Relaxed surfaces of GeZn3Li2P4 (I-42m)

Miller indices refer to the conventional cell with roughly a = 5.6 Å, c = 11.1 Å. A slab's termination, or an adsorbate's site, needn't be the most stable one. Unless it was free, the lattice is the bulk crystal's, which may come from another functional.

A (110) slab (3 Ge, 6 Li, 12 P and 9 Zn atoms), relaxed in r2SCAN with the first 10 atoms held:
30
Lattice="6.811 0 0 -2.2165 6.4403 0 0 0 23.9979" pbc="T T F"
Ge 0 0 10.986
P -0.027 2.388 10.986
Zn 2.297 3.22 10.986
P 2.328 5.688 10.986
P -1.07 5.622 12.915
Zn 3.406 0 12.963
Li 1.149 1.61 12.963
P 3.444 2.402 13.012
Zn -1.108 3.22 12.963
Li 3.446 4.83 12.963
P -0.007 2.501 6.9
P 2.228 5.633 6.9
Ge 2.017 3.42 7.334
Zn 6.543 0.191 7.364
P 3.451 2.397 8.894
Li 1.16 1.606 9.007
Zn -1.086 3.224 8.954
Li 3.453 4.821 9.007
Zn 1.193 6.418 8.954
P -1.073 5.624 9.072
P 0.051 2.41 14.959
Ge 2.274 3.237 14.951
P 2.333 5.608 14.959
Zn -2.141 6.387 15.025
Zn 3.006 0.163 16.354
Zn 5.418 3.545 16.354
P 3.347 2.472 16.863
P -1.159 5.686 17.138
Li 0.973 1.684 17.294
Li 3.318 4.972 17.294

A (102) slab (6 Ge, 12 Li, 24 P and 18 Zn atoms), relaxed in r2SCAN:
60
Lattice="5.5941 0 0 0 15.7527 0 0 0 23.9857" pbc="T T F"
Li 2.68 3.987 6.591
Li 2.625 11.73 6.635
P 4.155 5.882 6.782
P 4.191 13.675 6.921
P 4.271 9.918 7.036
P 4.147 1.962 7.101
Zn 5.246 7.727 7.458
Zn 5.239 15.659 7.487
Zn 5.301 4.065 7.562
Ge 5.32 11.865 7.592
Zn 3.011 5.846 8.863
Ge 2.85 1.95 9.021
P 1.439 7.758 9.038
Zn 2.844 9.765 9.049
Zn 2.868 13.758 8.988
P 1.482 15.704 8.984
Li 0.084 1.96 9.05
P 1.554 3.922 9.052
Li 0.113 9.766 9.074
P 1.482 11.816 9.059
P 4.219 1.948 11.008
Zn 0.095 3.881 10.988
P 4.293 5.843 10.961
Ge 0.076 7.78 11.029
Li 2.85 7.757 11.004
P 4.296 9.75 11.049
P 4.229 13.682 10.992
Zn 0.065 15.699 11.021
Li 2.844 15.701 11.001
Zn 0.03 11.741 11.06
Zn 2.828 9.762 12.925
P 1.499 11.753 12.937
Zn 2.892 1.869 12.998
P 1.422 3.802 12.977
Li 0.047 5.802 12.985
Zn 2.862 5.804 12.965
P 1.432 7.82 12.994
Li 0.053 13.745 12.982
Ge 2.873 13.723 12.957
P 1.496 15.66 13.025
P 4.351 1.828 14.934
Li 2.881 3.79 14.935
P 4.279 9.687 14.927
Zn 0.047 11.738 14.937
Li 2.91 11.737 14.912
P 4.236 13.745 14.948
Ge 0.053 3.8 14.964
P 4.279 5.799 15.002
Zn 0.071 7.744 14.998
Zn 0.214 15.657 15.123
Zn 2.504 1.685 16.424
Ge 2.523 9.638 16.393
Zn 2.442 5.843 16.499
Zn 2.449 13.776 16.528
P 1.35 3.788 16.884
P 1.474 11.585 16.95
P 1.394 7.827 17.065
P 1.358 15.62 17.203
Li 5.477 1.763 17.394
Li 5.422 9.773 17.351

A (112) slab (4 Ge, 8 Li, 16 P and 12 Zn atoms), relaxed in r2SCAN with the first 20 atoms held:
40
Lattice="6.811 0 0 0 7.9112 0 0 0 25.3305" pbc="T T F"
Li 5.662 1.978 10.25
Li 5.662 5.933 10.25
P 0.027 0 11.028
P 3.367 2.027 11.042
P 3.367 5.885 11.042
P 6.781 3.956 11.108
Zn 4.514 0 11.86
Zn 1.108 1.978 11.86
Ge 4.514 3.956 11.86
Zn 1.108 5.933 11.86
Li 3.365 1.978 13.47
Li 3.365 5.933 13.47
P 4.54 3.956 14.249
P 4.483 0 14.328
P 1.07 1.929 14.262
P 1.07 5.982 14.262
Ge 2.216 0 15.08
Zn 5.622 1.978 15.08
Zn 2.216 3.956 15.08
Zn 5.622 5.933 15.08
Li 1.146 2.039 6.662
Li 1.146 5.872 6.662
P 2.206 0 7.78
P 5.71 1.922 7.79
P 2.26 3.956 7.814
P 5.71 5.989 7.79
Zn 3.384 1.985 8.561
Zn 0.02 3.956 8.631
Zn 3.384 5.926 8.561
Ge 0.022 0 8.65
Li 0.996 2.113 16.667
Li 0.996 5.798 16.667
P 2.189 0 17.472
P 5.634 2.074 17.548
P 5.634 5.838 17.548
P 2.15 3.956 17.634
Zn 6.595 0 17.845
Zn 3.397 2.013 17.786
Zn 3.397 5.898 17.786
Ge 6.699 3.956 18.722

A (112) slab (4 Ge, 8 Li, 16 P and 12 Zn atoms), relaxed in r2SCAN with the first 20 atoms held:
40
Lattice="6.811 0 0 0 7.9112 0 0 0 25.3305" pbc="T T F"
Li 5.662 1.978 10.25
Li 5.662 5.933 10.25
P 0.027 0 11.028
P 3.367 2.027 11.042
P 3.367 5.885 11.042
P 6.781 3.956 11.108
Zn 4.514 0 11.86
Zn 1.108 1.978 11.86
Ge 4.514 3.956 11.86
Zn 1.108 5.933 11.86
Li 3.365 1.978 13.47
Li 3.365 5.933 13.47
P 4.54 3.956 14.249
P 4.483 0 14.328
P 1.07 1.929 14.262
P 1.07 5.982 14.262
Ge 2.216 0 15.08
Zn 5.622 1.978 15.08
Zn 2.216 3.956 15.08
Zn 5.622 5.933 15.08
Li 1.168 2.046 6.717
Li 1.168 5.865 6.717
P 2.209 0 7.79
P 5.711 1.92 7.793
P 5.711 5.991 7.793
P 2.281 3.956 7.918
Zn 3.408 1.962 8.548
Zn 3.408 5.949 8.548
Ge 0.025 0 8.645
Zn 0.002 3.956 8.625
Li 0.993 2.114 16.666
Li 0.993 5.797 16.666
P 2.187 0 17.472
P 5.631 2.075 17.546
P 5.631 5.837 17.546
P 2.147 3.956 17.635
Zn 6.592 0 17.843
Zn 3.394 2.014 17.786
Zn 3.394 5.897 17.786
Ge 6.695 3.956 18.721

A (111) slab (6 Ge, 12 Li, 24 P and 18 Zn atoms), relaxed in r2SCAN with the first 24 atoms held:
60
Lattice="7.9112 0 0 -3.9556 11.7737 0 0 0 25.237" pbc="T T F"
Zn 0 5.222 10.756
Ge 3.956 5.222 10.756
Li -1.978 11.109 10.756
Li 1.978 11.109 10.756
P 0 0.679 11.183
P 3.956 0.646 11.275
Zn 1.978 1.947 11.687
Zn 5.933 1.947 11.687
P -1.929 9.118 12.145
P 1.929 9.118 12.145
Li 1.978 4.558 12.619
Li 5.933 4.558 12.619
Ge 0 10.445 12.619
Zn 3.956 10.445 12.619
P 3.956 5.901 13.046
P 0 5.868 13.138
Zn -1.978 7.169 13.55
Zn 1.978 7.169 13.55
P 1.929 2.567 14.008
P 5.982 2.567 14.008
Ge 0 3.893 14.481
Zn 3.956 3.893 14.481
Li -1.978 9.78 14.481
Li 1.978 9.78 14.481
Li 2.029 0.391 6.681
Li 5.883 0.391 6.681
P 3.956 1.833 7.321
P 0 1.765 7.538
Zn 2.065 2.595 8.371
Zn 5.846 2.595 8.371
P -2.023 10.377 8.403
P 2.023 10.377 8.403
Li -1.912 5.911 8.543
Li 1.912 5.911 8.543
Ge 3.956 11.63 8.896
Zn 0 11.709 8.85
P 3.956 7.09 9.393
P 0 7.152 9.402
Zn -1.958 8.419 9.749
Zn 1.958 8.419 9.749
P 2.01 3.921 10.29
P 5.901 3.921 10.29
P 0 11.104 14.934
P 3.956 11.058 15.069
Zn 1.968 0.589 15.429
Zn 5.943 0.589 15.429
P -2.061 7.848 15.941
P 2.061 7.848 15.941
Zn 0 8.93 16.001
Li 2 3.114 16.346
Li 5.911 3.114 16.346
Ge 3.956 9.194 16.606
P 0 4.506 16.828
Zn 1.996 5.752 16.781
Zn 5.915 5.752 16.781
P 3.956 4.481 17.022
P 2.032 1.083 17.849
P 5.879 1.083 17.849
Zn 0 2.277 17.81
Ge 3.956 2.273 17.896
